Relaxed structures from a DFT study of C on Si's site next to O on C's site in SiC (F-43m)

They can include metastable forms and reference structures, such as a clean host or a free molecule. Learned potentials proposed many of the starting structures, and made any amorphous part.

A periodic cell (C128OSi127, charge +1, net moment 1 μB), relaxed in DD-r2SCAN (15.3% exact exchange):
256
Lattice="-8.6886 8.6886 8.6886 8.6886 -8.6886 8.6886 8.6886 8.6886 -8.6886" pbc="T T T"
C 7.6 7.6 -7.6
Si 8.688 6.516 -6.515
Si 6.516 8.681 -6.51
C 7.602 5.427 -5.427
C 5.43 7.59 -5.418
C 7.602 9.768 -5.426
C 5.432 11.944 -5.43
Si 13.026 4.348 -4.343
Si 6.517 6.495 -4.327
Si 4.346 8.681 -4.339
Si 8.692 8.682 -4.343
Si 6.518 10.857 -4.342
C 9.77 5.426 -3.254
C 3.264 7.591 -3.251
C 5.431 9.77 -3.256
C 3.263 11.947 -3.253
C 11.932 3.259 -3.245
C 5.438 5.39 -3.22
C 7.603 7.588 -3.245
Si 13.029 2.174 -2.169
Si 2.178 4.334 -2.17
Si 10.848 4.348 -2.163
Si 4.353 6.498 -2.162
Si 8.692 6.504 -2.163
Si 2.177 8.681 -2.17
Si 6.518 8.685 -2.169
Si 4.348 10.857 -2.167
Si 2.174 13.03 -2.165
Si 8.618 2.179 -2.13
Si 6.523 4.274 -2.13
C 11.937 1.092 -1.08
C 3.295 5.39 -1.077
C 1.098 7.59 -1.086
C 5.436 7.593 -1.08
C 3.26 9.77 -1.085
C 1.086 11.944 -1.084
C 3.256 14.114 -1.085
C 7.421 1.163 -1.009
C 5.507 3.077 -1.009
C 9.734 3.256 -1.043
C 7.6 5.39 -1.043
C 6.216 1.872 -0.3
Si 8.618 0.041 0.007
Si 13.029 0.003 0.003
Si 17.373 -0.001 0.002
Si 2.165 2.165 -0.006
Si 10.862 2.178 0.007
Si 4.386 4.274 0.007
Si 8.736 4.392 0.023
Si 2.189 6.495 0.001
Si 6.522 6.518 0.007
Si 0.006 8.681 0
Si 4.347 8.685 0.003
Si 2.173 10.857 0.002
Si -0.001 13.032 0.002
Si 4.343 13.029 0.002
Si 2.17 15.203 -0.002
C 5.507 1.163 0.905
C 11.932 -1.074 1.087
C 1.084 1.085 1.086
C 9.734 1.128 1.085
C 14.118 1.083 1.09
C -1.087 3.258 1.086
C 3.256 3.253 1.081
C 11.948 3.261 1.089
C 1.088 5.427 1.086
C 5.472 5.39 1.085
C 9.79 5.446 1.104
C -1.085 7.6 1.084
C 3.27 7.588 1.087
C 7.605 7.604 1.089
C 1.089 9.768 1.087
C 5.427 9.774 1.09
C -1.087 11.946 1.086
C 3.256 11.945 1.088
C 1.086 14.119 1.087
O 7.8 3.456 1.285
Si 6.523 0.041 2.102
Si 4.386 2.179 2.102
Si 13.026 -2.171 2.176
Si 2.178 0.002 2.163
Si 10.848 0.009 2.177
Si -0.001 2.169 2.173
Si 8.736 2.195 2.22
Si 13.037 2.17 2.175
Si -2.171 4.344 2.172
Si 2.172 4.34 2.169
Si 6.539 4.392 2.22
Si 10.884 4.354 2.183
Si 0 6.516 2.173
Si 4.353 6.504 2.177
Si 8.698 6.54 2.183
Si 2.173 8.682 2.176
Si 6.514 8.693 2.175
Si 0 10.858 2.172
Si 4.337 10.86 2.179
Si 2.171 13.033 2.173
C 5.438 -1.049 3.219
C 3.295 1.094 3.219
C 7.6 1.128 3.219
C 5.472 3.256 3.219
C 3.259 -3.254 3.257
C 7.602 -3.256 3.255
C 11.948 -3.261 3.263
C 1.091 -1.085 3.257
C 9.77 -1.083 3.255
C 11.944 1.086 3.26
C 1.088 3.257 3.255
C 9.79 3.275 3.274
C -1.086 5.43 3.259
C 3.262 5.426 3.255
C 7.619 5.446 3.274
C 1.084 7.604 3.264
C 5.43 7.6 3.26
C -1.087 9.773 3.257
C 3.245 9.774 3.271
C 7.599 9.776 3.259
C 1.082 11.946 3.261
C 5.424 11.947 3.262
Si 8.688 -4.344 4.344
Si 2.174 -2.17 4.342
Si 6.517 -2.155 4.323
Si 10.862 -2.175 4.347
Si 4.353 0.009 4.327
Si 8.692 0.009 4.333
Si 2.189 2.173 4.323
Si 6.522 2.178 4.347
Si -4.338 4.341 4.347
Si 0 4.344 4.344
Si 4.353 4.348 4.333
Si -2.175 6.515 4.343
Si 2.169 6.518 4.347
Si 4.336 8.69 4.35
Si -2.179 10.854 4.338
Si 6.512 10.862 4.346
Si -0.004 13.029 4.345
Si 10.874 2.17 4.359
Si 8.698 4.354 4.369
Si 6.514 6.53 4.359
Si -0.01 8.69 4.351
Si 2.15 10.861 4.362
Si -4.343 13.023 4.351
C 7.6 -5.429 5.429
C 9.779 -3.261 5.432
C 5.43 -3.247 5.418
C 3.264 -1.08 5.42
C 7.603 -1.074 5.416
C 1.098 1.086 5.418
C 5.436 1.092 5.422
C 9.776 1.086 5.429
C -1.085 3.256 5.429
C 3.27 3.259 5.416
C 7.605 3.261 5.433
C -3.258 5.425 5.429
C 1.084 5.435 5.432
C 5.43 5.431 5.429
C 9.779 5.435 5.439
C -1.095 7.606 5.434
C 3.247 7.609 5.437
C 7.602 7.607 5.436
C -3.271 9.762 5.412
C 5.425 9.775 5.433
C -5.427 11.938 5.434
C -1.092 11.941 5.429
C 1.046 9.783 5.468
Si 8.685 -6.515 6.516
Si 6.516 -4.338 6.51
Si 4.346 -2.167 6.509
Si 8.692 -2.171 6.511
Si 2.177 0.002 6.509
Si 6.518 0.003 6.513
Si 0.006 2.172 6.51
Si 4.347 2.174 6.513
Si 8.691 2.17 6.522
Si -2.171 4.341 6.516
Si 2.173 4.348 6.511
Si 6.514 4.347 6.522
Si -4.352 6.504 6.51
Si -0.01 6.523 6.519
Si 4.336 6.521 6.519
Si 8.685 6.518 6.523
Si -2.209 8.679 6.508
Si 2.154 8.698 6.526
Si 6.512 8.693 6.521
Si -4.354 10.824 6.508
C 7.6 -7.602 7.604
C 5.429 -5.427 7.6
C 9.773 -5.431 7.602
C 3.256 -3.257 7.603
C 7.602 -3.255 7.597
C 1.087 -1.088 7.603
C 5.431 -1.084 7.598
C -1.083 1.085 7.6
C 3.26 1.087 7.598
C 7.605 1.083 7.602
C -3.257 3.256 7.604
C 1.089 3.258 7.597
C 5.427 3.261 7.602
C -1.087 5.428 7.602
C 3.245 5.442 7.603
C 7.599 5.43 7.604
C -3.271 7.583 7.59
C 1.046 7.64 7.611
C 5.425 7.604 7.604
C 9.769 7.6 7.604
C -5.45 9.762 7.59
Si 6.516 -6.516 8.69
Si 4.349 -4.342 8.687
Si 8.687 -4.344 8.686
Si 2.186 -2.158 8.687
Si 6.518 -2.171 8.685
Si 0.002 0.005 8.687
Si 4.348 0.004 8.685
Si -2.172 2.172 8.69
Si 2.173 2.174 8.685
Si 6.517 2.173 8.689
Si 0 4.343 8.686
Si 4.337 4.35 8.689
Si -2.179 6.509 8.682
Si 2.15 6.533 8.69
Si 6.512 6.518 8.691
Si -4.354 8.679 8.652
C 5.431 -3.258 9.772
C 3.263 -1.081 9.775
C 1.086 1.087 9.772
C 5.431 1.087 9.773
C -1.087 3.258 9.775
C 3.256 3.26 9.773
C -3.26 5.428 9.774
C 1.082 5.433 9.775
C 5.424 5.434 9.775
C -5.427 7.606 9.767
C -1.092 7.6 9.77
Si 4.35 -2.171 10.858
Si 2.174 0.006 10.858
Si 6.517 -0.001 10.858
Si -0.001 2.173 10.861
Si 4.343 2.173 10.858
Si -2.175 4.343 10.862
Si 2.171 4.345 10.861
Si 6.513 4.344 10.86
Si -4.343 6.523 10.851
Si -0.004 6.516 10.857
C 5.431 -1.089 11.942
C 3.256 1.087 11.942
C 1.086 3.259 11.947
C 5.429 3.257 11.946
C 3.266 -3.254 11.952
C 1.09 -1.078 11.952
Si 2.174 -2.17 13.035
Si -0.003 0.006 13.035
Si 4.337 -0.007 13.021
Si 2.17 2.169 13.032
C 3.255 -1.09 14.116
C 1.081 1.087 14.117
Si 2.159 -0.007 15.198

A periodic cell (C128OSi127, charge +2), relaxed in r2SCAN:
256
Lattice="-8.7133 8.7133 8.7133 8.7133 -8.7133 8.7133 8.7133 8.7133 -8.7133" pbc="T T T"
C 7.624 7.628 -7.624
Si 8.716 6.554 -6.538
C 7.626 5.46 -5.449
C 5.446 7.624 -5.444
Si 4.363 4.352 -4.35
Si 6.532 6.545 -4.354
Si 10.883 6.531 -4.363
Si 6.533 10.892 -4.355
C 3.269 3.268 -3.266
C 5.448 5.444 -3.27
C 9.79 5.405 -3.311
C 3.263 7.628 -3.26
C 7.622 7.624 -3.268
C 5.44 9.802 -3.262
Si 4.341 2.182 -2.163
Si 8.707 2.173 -2.172
Si 10.879 4.346 -2.194
Si 2.175 4.365 -2.172
Si 6.528 4.352 -2.185
Si 4.351 6.539 -2.173
Si 8.708 6.52 -2.197
Si 6.533 8.715 -2.175
Si 4.356 10.898 -2.179
C 3.262 1.089 -1.084
C 7.621 1.087 -1.088
C 1.087 3.273 -1.087
C 5.444 3.268 -1.091
C 9.795 3.262 -1.097
C 14.145 3.268 -1.102
C 7.622 5.435 -1.102
C 11.972 5.438 -1.102
C 3.259 5.459 -1.081
C 5.438 7.628 -1.085
C 9.801 7.611 -1.102
C 3.253 9.808 -1.075
C 1.077 7.668 -1.047
Si 4.355 0.005 0.006
Si 8.715 -0.002 0.006
Si 2.173 2.183 0.005
Si 6.532 2.181 0.006
Si 10.888 2.176 -0.001
Si 15.241 2.179 -0.006
Si -0.003 4.359 0.003
Si 4.35 4.365 0.003
Si 8.71 4.354 -0.001
Si 13.063 4.354 -0.008
Si 6.53 6.535 -0.004
Si 10.888 6.529 -0.008
Si 2.166 6.552 0.012
Si 4.352 8.72 0.008
Si 8.713 8.707 -0.006
Si -0.025 8.782 0.028
Si 2.202 10.948 -0.024
Si 0.055 13.094 -0.024
C 3.268 -1.084 1.092
C 7.626 -1.09 1.091
C 1.087 1.092 1.091
C 5.444 1.092 1.091
C 9.805 1.086 1.089
C 14.154 1.09 1.084
C 3.265 3.273 1.091
C 7.62 3.271 1.089
C 11.978 3.267 1.085
C 9.801 5.444 1.085
C 1.082 5.455 1.096
C 5.432 5.46 1.09
C 7.624 7.621 1.084
C -1.085 7.666 1.131
C 3.225 7.668 1.101
C 5.448 9.803 1.089
C 3.286 11.991 1.079
C 1.099 14.179 1.079
C 0.974 10.007 1.204
C -0.886 11.867 1.204
C 0.291 11.184 1.887
Si 2.202 13.094 2.123
Si 8.716 -2.18 2.18
Si 2.178 0.007 2.18
Si 6.533 -0.001 2.179
Si 10.898 -0.006 2.179
Si 15.245 0.005 2.178
Si -0.003 2.18 2.181
Si 4.354 2.182 2.18
Si 8.711 2.177 2.178
Si 13.067 2.177 2.175
Si 2.175 4.359 2.181
Si 6.527 4.364 2.179
Si 10.886 4.353 2.174
Si -0.006 6.53 2.184
Si 8.711 6.534 2.175
Si 4.34 6.555 2.183
Si 6.539 8.711 2.178
Si 2.15 8.782 2.203
Si 4.375 10.896 2.175
Si -2.111 13.043 2.203
C 0.974 11.867 3.064
C 7.626 -3.266 3.269
C 1.089 -1.085 3.268
C 5.44 -1.093 3.269
C 9.807 -1.093 3.268
C -1.092 1.09 3.27
C 3.268 1.092 3.269
C 7.621 1.088 3.267
C 11.981 1.088 3.266
C 1.091 3.268 3.272
C 5.441 3.274 3.268
C 9.8 3.266 3.266
C 14.158 3.267 3.266
C -1.092 5.445 3.27
C 7.622 5.447 3.266
C 11.975 5.441 3.268
C 3.255 5.459 3.27
C -3.283 7.61 3.284
C 5.445 7.625 3.269
C 9.8 7.624 3.266
C 1.047 7.666 3.263
C 3.28 9.806 3.265
C -3.227 11.94 3.263
C 3.253 14.145 3.263
O -1.275 9.618 3.453
Si 2.15 10.868 4.289
Si -0.025 13.043 4.289
Si 8.713 -4.349 4.364
Si 6.533 -2.181 4.356
Si 10.895 -2.178 4.361
Si 0 0.005 4.36
Si 4.353 -0.001 4.356
Si 8.713 -0.002 4.353
Si 13.066 0.002 4.358
Si 2.184 2.179 4.364
Si 6.532 2.179 4.353
Si 10.891 2.177 4.35
Si 0.002 4.352 4.36
Si 4.355 4.361 4.361
Si 8.711 4.357 4.35
Si 13.068 4.352 4.353
Si -2.188 6.511 4.366
Si 2.172 6.543 4.363
Si 6.536 6.532 4.358
Si 10.885 6.535 4.353
Si -0.021 8.663 4.407
Si 4.365 8.711 4.36
Si 8.713 8.712 4.359
Si -2.23 10.871 4.408
Si 4.352 13.063 4.35
C 5.438 -3.271 5.443
C 3.263 -1.096 5.443
C 7.622 -1.088 5.446
C 5.446 1.089 5.446
C 9.802 1.09 5.443
C -1.088 3.267 5.447
C 7.624 3.269 5.443
C 11.981 3.266 5.442
C 1.089 5.449 5.448
C 9.8 5.447 5.442
C 3.264 7.627 5.444
C 1.047 9.808 5.405
C 5.445 9.802 5.445
C -1.085 11.94 5.405
C 3.225 11.97 5.403
C 7.624 -5.44 5.45
C 9.801 -3.254 5.46
C 1.094 1.09 5.45
C 3.28 3.268 5.46
C -3.273 5.438 5.451
C 5.449 5.443 5.453
C -1.106 7.61 5.461
C 7.623 7.62 5.451
C -3.283 9.786 5.461
Si 8.711 -6.531 6.537
Si 6.53 -4.352 6.536
Si 4.351 -2.182 6.532
Si 2.181 -0.004 6.536
Si 6.532 -0.002 6.526
Si 10.883 0.007 6.54
Si 0.003 2.177 6.537
Si 8.716 2.182 6.517
Si 6.541 4.35 6.54
Si -2.175 4.352 6.536
Si 2.186 4.354 6.542
Si 10.902 4.368 6.514
Si -4.358 6.535 6.536
Si 4.359 6.531 6.54
Si 8.719 6.536 6.535
Si 2.172 8.708 6.528
Si 6.535 8.712 6.539
Si 4.34 10.887 6.516
Si 8.708 -2.159 6.551
Si 4.375 2.174 6.551
Si 0.002 6.52 6.55
Si -2.188 8.705 6.56
C 7.622 -7.622 7.623
C 7.622 -3.254 7.636
C 5.448 -1.086 7.627
C -1.088 1.088 7.623
C 3.28 1.088 7.636
C 7.626 1.093 7.611
C -3.264 3.266 7.623
C 1.093 3.267 7.627
C 9.812 3.278 7.606
C -5.445 5.448 7.623
C -1.091 5.441 7.63
C 3.279 5.438 7.633
C 7.628 5.432 7.639
C -3.273 7.62 7.632
C 1.089 7.623 7.622
C 5.449 7.617 7.628
C 3.255 9.801 7.611
C 5.489 3.256 7.666
Si 8.711 -8.706 8.713
Si 6.528 -2.17 8.719
Si 4.363 -0.006 8.719
Si -2.172 2.177 8.713
Si 2.179 2.176 8.717
Si 6.602 2.155 8.741
Si 4.372 4.346 8.725
Si -4.337 4.368 8.703
Si 0.004 4.353 8.718
Si -2.175 6.535 8.719
Si 2.186 6.529 8.717
Si 6.541 6.531 8.721
Si -6.525 6.556 8.703
Si 4.355 8.709 8.71
C 7.62 -5.445 9.8
C 5.444 -3.265 9.803
C 3.269 -1.09 9.803
C 1.089 1.086 9.8
C 5.486 1.095 9.844
C -1.088 3.266 9.805
C 3.275 3.262 9.809
C -3.264 5.447 9.805
C 1.093 5.444 9.804
C 5.489 5.405 9.814
C 3.28 7.611 9.803
Si 6.532 -4.362 10.89
Si 4.341 -2.193 10.889
Si 6.484 -0.05 10.913
Si 2.172 -0.002 10.89
Si 0 2.177 10.894
Si 4.35 2.173 10.897
Si -2.172 4.357 10.894
Si 2.179 4.354 10.895
Si -4.357 6.536 10.886
Si 4.375 6.52 10.897
C -1.089 1.088 11.983
C 3.266 1.087 11.983
C -3.265 3.269 11.981
C 1.089 3.271 11.985
C 3.28 5.435 11.983
Si 4.331 -0.009 13.079
Si -2.175 2.179 13.073
Si 2.172 2.181 13.073
C 3.259 -1.093 14.164
C 1.087 1.092 14.16
Si 2.172 0.005 15.25
C 1.086 -1.084 16.337

A periodic cell (C128OSi127, charge +1, net moment 1 μB), relaxed in r2SCAN:
256
Lattice="-8.7133 8.7133 8.7133 8.7133 -8.7133 8.7133 8.7133 8.7133 -8.7133" pbc="T T T"
C 7.621 7.622 -7.622
Si 8.713 6.535 -6.534
Si 6.534 8.706 -6.528
C 7.623 5.442 -5.443
C 5.445 7.611 -5.433
C 7.623 9.796 -5.441
C 5.446 11.978 -5.445
Si 13.063 4.36 -4.355
Si 4.358 8.705 -4.351
Si 8.716 8.707 -4.355
Si 6.536 10.888 -4.355
Si 6.535 6.513 -4.339
C 11.965 3.268 -3.254
C 9.798 5.442 -3.264
C 3.273 7.613 -3.26
C 7.624 7.609 -3.254
C 5.446 9.797 -3.265
C 3.272 11.981 -3.262
C 5.453 5.405 -3.229
Si 13.065 2.18 -2.174
Si 2.184 4.347 -2.175
Si 10.879 4.361 -2.169
Si 4.365 6.516 -2.168
Si 8.717 6.523 -2.169
Si 2.183 8.705 -2.176
Si 6.536 8.709 -2.174
Si 4.36 10.888 -2.173
Si 2.179 13.067 -2.172
Si 8.642 2.185 -2.136
Si 6.541 4.286 -2.136
C 11.97 1.095 -1.082
C 16.335 1.09 -1.087
C 3.304 5.405 -1.08
C 1.1 7.611 -1.089
C 5.451 7.615 -1.082
C 3.269 9.797 -1.087
C 1.088 11.978 -1.087
C 5.446 11.979 -1.087
C 3.264 14.154 -1.088
C 7.439 1.168 -1.009
C 5.524 3.083 -1.009
C 9.762 3.266 -1.047
C 7.622 5.406 -1.047
C 6.232 1.876 -0.302
Si 8.642 0.042 0.008
Si 13.065 0.003 0.003
Si 17.422 -0.001 0.002
Si 2.17 2.171 -0.006
Si 10.892 2.184 0.007
Si 4.397 4.286 0.008
Si 8.762 4.406 0.021
Si 2.194 6.513 0.002
Si 6.54 6.536 0.007
Si 0.005 8.706 0
Si 4.359 8.709 0.003
Si 2.179 10.888 0.003
Si -0.001 13.069 0.002
Si 4.355 13.066 0.002
Si 2.176 15.246 -0.002
C 5.524 1.168 0.906
C 11.965 -1.077 1.091
C 1.086 1.088 1.089
C 9.762 1.131 1.088
C 14.158 1.086 1.093
C -1.09 3.267 1.09
C 3.264 3.262 1.085
C 11.982 3.27 1.092
C 1.091 5.442 1.089
C 5.486 5.406 1.088
C 9.817 5.461 1.107
C -1.088 7.622 1.088
C 3.279 7.609 1.091
C 7.626 7.626 1.092
C 1.092 9.796 1.09
C 5.442 9.802 1.093
C -1.09 11.981 1.09
C 3.265 11.979 1.092
C 1.088 14.159 1.091
O 7.818 3.462 1.285
Si 6.541 0.042 2.109
Si 4.397 2.185 2.109
Si 13.063 -2.177 2.183
Si 2.184 0.002 2.169
Si 10.879 0.008 2.184
Si -0.002 2.176 2.179
Si 8.762 2.199 2.228
Si 13.074 2.176 2.182
Si -2.178 4.356 2.179
Si 2.177 4.353 2.175
Si 6.555 4.406 2.228
Si 10.914 4.366 2.189
Si 0 6.535 2.179
Si 4.364 6.523 2.184
Si 8.722 6.558 2.189
Si 2.179 8.707 2.183
Si 6.532 8.718 2.182
Si -0.001 10.889 2.178
Si 4.349 10.891 2.185
Si 2.177 13.07 2.18
C 5.453 -1.052 3.228
C 3.304 1.097 3.228
C 7.622 1.131 3.229
C 5.486 3.266 3.229
C 3.268 -3.263 3.266
C 7.623 -3.265 3.265
C 11.982 -3.27 3.273
C 1.093 -1.088 3.266
C 9.798 -1.086 3.265
C 11.978 1.089 3.27
C 1.091 3.267 3.265
C 9.817 3.285 3.284
C -1.089 5.446 3.268
C 3.27 5.442 3.265
C 7.641 5.461 3.284
C 1.086 7.626 3.273
C 5.445 7.622 3.27
C -1.091 9.801 3.266
C 3.254 9.802 3.28
C 7.62 9.804 3.268
C 1.085 11.98 3.271
C 5.439 11.981 3.272
Si 6.535 -2.162 4.336
Si 4.365 0.009 4.339
Si 8.717 0.008 4.346
Si 2.194 2.179 4.336
Si 4.364 4.361 4.346
Si 8.713 -4.356 4.357
Si 2.179 -2.176 4.355
Si 10.893 -2.181 4.359
Si 6.54 2.184 4.359
Si 10.905 2.176 4.372
Si -4.352 4.353 4.359
Si 0 4.357 4.357
Si 8.722 4.366 4.381
Si -2.182 6.533 4.356
Si 2.175 6.537 4.359
Si 6.532 6.549 4.372
Si -0.011 8.715 4.364
Si 4.348 8.715 4.363
Si -2.186 10.885 4.35
Si 2.156 10.893 4.374
Si 6.53 10.893 4.359
Si -4.355 13.06 4.364
Si -0.005 13.066 4.357
C 7.621 -5.444 5.445
C 5.445 -3.256 5.434
C 9.807 -3.27 5.448
C 3.273 -1.083 5.435
C 7.624 -1.077 5.432
C 1.1 1.089 5.434
C 5.451 1.095 5.437
C 9.803 1.089 5.445
C -1.088 3.265 5.445
C 3.279 3.268 5.432
C 7.626 3.27 5.448
C -3.268 5.44 5.444
C 5.445 5.447 5.445
C 1.086 5.451 5.448
C -3.281 9.789 5.427
C 5.44 9.803 5.449
C -1.095 11.975 5.444
C 9.806 5.45 5.455
C -1.099 7.628 5.45
C 3.255 7.63 5.453
C 7.623 7.629 5.452
C 1.048 9.811 5.484
C -5.443 11.972 5.45
Si 8.709 -6.534 6.535
Si 6.534 -4.351 6.529
Si 4.358 -2.173 6.528
Si 8.716 -2.177 6.53
Si 2.183 0.002 6.528
Si 6.536 0.003 6.532
Si 0.005 2.178 6.529
Si 4.359 2.18 6.532
Si 8.715 2.176 6.54
Si -2.178 4.353 6.535
Si 2.179 4.36 6.53
Si 6.532 4.359 6.54
Si -4.365 6.522 6.528
Si -0.011 6.541 6.538
Si 4.348 6.54 6.538
Si 8.709 6.537 6.542
Si -2.217 8.703 6.526
Si 2.159 8.723 6.545
Si 6.53 8.717 6.54
Si -4.367 10.853 6.526
C 5.444 -5.443 7.622
C 9.8 -5.447 7.624
C 3.265 -3.266 7.624
C 7.623 -3.264 7.619
C 1.09 -1.091 7.624
C 5.446 -1.087 7.62
C -1.087 1.088 7.622
C 3.269 1.09 7.62
C 7.626 1.086 7.624
C 1.092 3.267 7.619
C 5.442 3.27 7.624
C -1.091 5.444 7.624
C 7.62 5.446 7.626
C 3.254 5.458 7.625
C -3.281 7.605 7.612
C 5.44 7.626 7.626
C 9.796 7.622 7.626
C 1.048 7.662 7.633
C -5.466 9.789 7.612
Si 6.534 -6.534 8.715
Si 4.36 -4.354 8.712
Si 8.711 -4.356 8.711
Si 2.192 -2.164 8.712
Si 6.536 -2.177 8.71
Si 0.002 0.004 8.712
Si 4.36 0.004 8.71
Si -2.179 2.178 8.715
Si 2.179 2.18 8.71
Si 6.535 2.179 8.714
Si 0 4.355 8.711
Si 4.349 4.363 8.714
Si -2.186 6.527 8.707
Si 6.53 6.536 8.716
Si 2.156 6.552 8.715
Si -4.367 8.703 8.676
C 5.446 -3.268 9.8
C 3.272 -1.084 9.803
C 1.088 1.09 9.8
C 5.446 1.09 9.801
C -1.09 3.267 9.803
C 3.265 3.269 9.801
C -3.27 5.444 9.802
C 1.085 5.448 9.803
C 5.439 5.449 9.803
C -5.443 7.628 9.795
C -1.095 7.621 9.798
Si 4.362 -2.177 10.889
Si 2.179 0.006 10.889
Si 6.535 -0.001 10.889
Si -0.001 2.179 10.892
Si 4.355 2.179 10.889
Si -2.182 4.355 10.893
Si 2.177 4.357 10.893
Si 6.531 4.357 10.891
Si -4.355 6.541 10.883
Si -0.005 6.535 10.889
C 3.275 -3.263 11.986
C 1.093 -1.081 11.986
C 5.446 -1.092 11.976
C 3.264 1.09 11.976
C 1.088 3.268 11.982
C 5.444 3.266 11.98
Si 2.179 -2.177 13.072
Si -0.004 0.006 13.072
Si 4.348 -0.008 13.058
Si 2.176 2.175 13.069
C 3.263 -1.093 14.157
C 1.083 1.09 14.158
Si 2.164 -0.008 15.242
